Relaxed structures from a DFT study of P on Si's site in TiSi2 (Fddd)

They can include metastable forms and reference structures, such as a clean host or a free molecule. Learned potentials proposed many of the starting structures, and made any amorphous part.

A periodic cell (PSi63Ti32), relaxed in PBEsol:
96
Lattice="0 8.1787 -8.4994 0 -8.1787 -8.4994 -9.5211 8.1787 0" pbc="T T T"
Si -1.189 -0.701 -14.876
Ti -1.19 2.093 -14.876
Si -3.616 3.345 -14.882
Si -5.953 4.794 -14.875
Ti -8.33 6.133 -14.874
Si -8.332 8.879 -14.873
Si -2.377 -1.339 -12.751
Si -2.376 1.337 -12.758
Ti -2.359 4.099 -12.803
Si -4.757 5.426 -12.757
Si -7.138 6.835 -12.75
Si -4.767 2.746 -12.746
Ti -7.141 4.088 -12.745
Si -9.52 5.422 -12.747
Ti -9.519 8.173 -12.749
Si -7.137 9.512 -12.749
Si -9.505 10.921 -12.74
Si -1.185 -4.802 -10.616
Ti -1.19 -2.047 -10.624
Si -3.569 -0.713 -10.626
Si -5.95 0.702 -10.626
Si -1.19 0.706 -10.628
Ti -8.332 2.038 -10.622
Ti -3.568 2.038 -10.63
Si -5.95 3.38 -10.626
Si -1.194 3.377 -10.636
Si -8.337 4.791 -10.61
Si -3.563 4.791 -10.641
Ti -5.95 6.125 -10.626
Ti -1.189 6.131 -10.628
Si -8.324 7.465 -10.629
Si -3.576 7.464 -10.623
Si -5.95 8.881 -10.626
Ti -8.329 10.218 -10.623
Si -8.323 12.969 -10.614
Si -0.004 -6.842 -8.494
Si -2.395 -5.436 -8.512
Si -2.398 -2.758 -8.519
Si -4.762 -1.334 -8.493
Ti -7.141 -0.003 -8.5
Ti -2.378 -0.007 -8.502
Si -4.758 1.333 -8.506
Si -0.001 1.336 -8.5
Si -7.133 2.746 -8.506
Si -2.381 2.75 -8.505
Ti -4.759 4.088 -8.506
Ti -0.002 4.086 -8.501
Si -7.143 5.426 -8.495
Si -2.38 5.422 -8.505
Si -4.762 6.835 -8.502
Si -0.001 6.84 -8.502
Si -9.513 6.87 -8.512
Ti -7.141 8.178 -8.501
Ti -2.381 8.173 -8.504
Si -4.763 9.512 -8.503
Si -7.14 10.93 -8.499
Si -7.139 13.604 -8.498
Ti -0.02 -4.08 -8.449
P -1.189 -3.358 -6.376
Ti -3.539 -2.067 -6.374
Si -5.95 -0.71 -6.374
Si -1.189 -0.696 -6.377
Si -3.571 0.705 -6.379
Ti -5.946 2.037 -6.378
Ti -1.189 2.048 -6.376
Si -8.284 3.345 -6.37
Si -3.57 3.379 -6.379
Si -5.947 4.794 -6.377
Si -1.189 4.799 -6.376
Ti -8.361 6.111 -6.378
Ti -3.57 6.133 -6.378
Si -5.95 7.468 -6.379
Si -8.329 8.884 -6.374
Si -3.568 8.879 -6.379
Ti -5.953 10.216 -6.375
Si -8.33 11.557 -6.374
Ti -4.759 -0.001 -4.252
Ti -0.001 -0.008 -4.252
Si -2.378 1.336 -4.253
Si -4.76 2.751 -4.254
Ti -2.377 4.086 -4.251
Si -4.76 5.425 -4.255
Si -7.138 6.844 -4.26
Ti -4.759 8.175 -4.253
Si -2.386 -1.309 -4.241
Ti -7.139 4.092 -4.248
Si -9.502 5.42 -4.233
Si -7.143 9.511 -4.247
Si -9.519 10.928 -4.247
Si -1.189 0.706 -2.125
Ti -3.57 2.039 -2.13
Si -5.95 3.375 -2.127
Si -3.576 4.79 -2.138
Ti -5.95 6.129 -2.127
Si -8.331 7.465 -2.127
Ti -4.76 4.092 -0.005
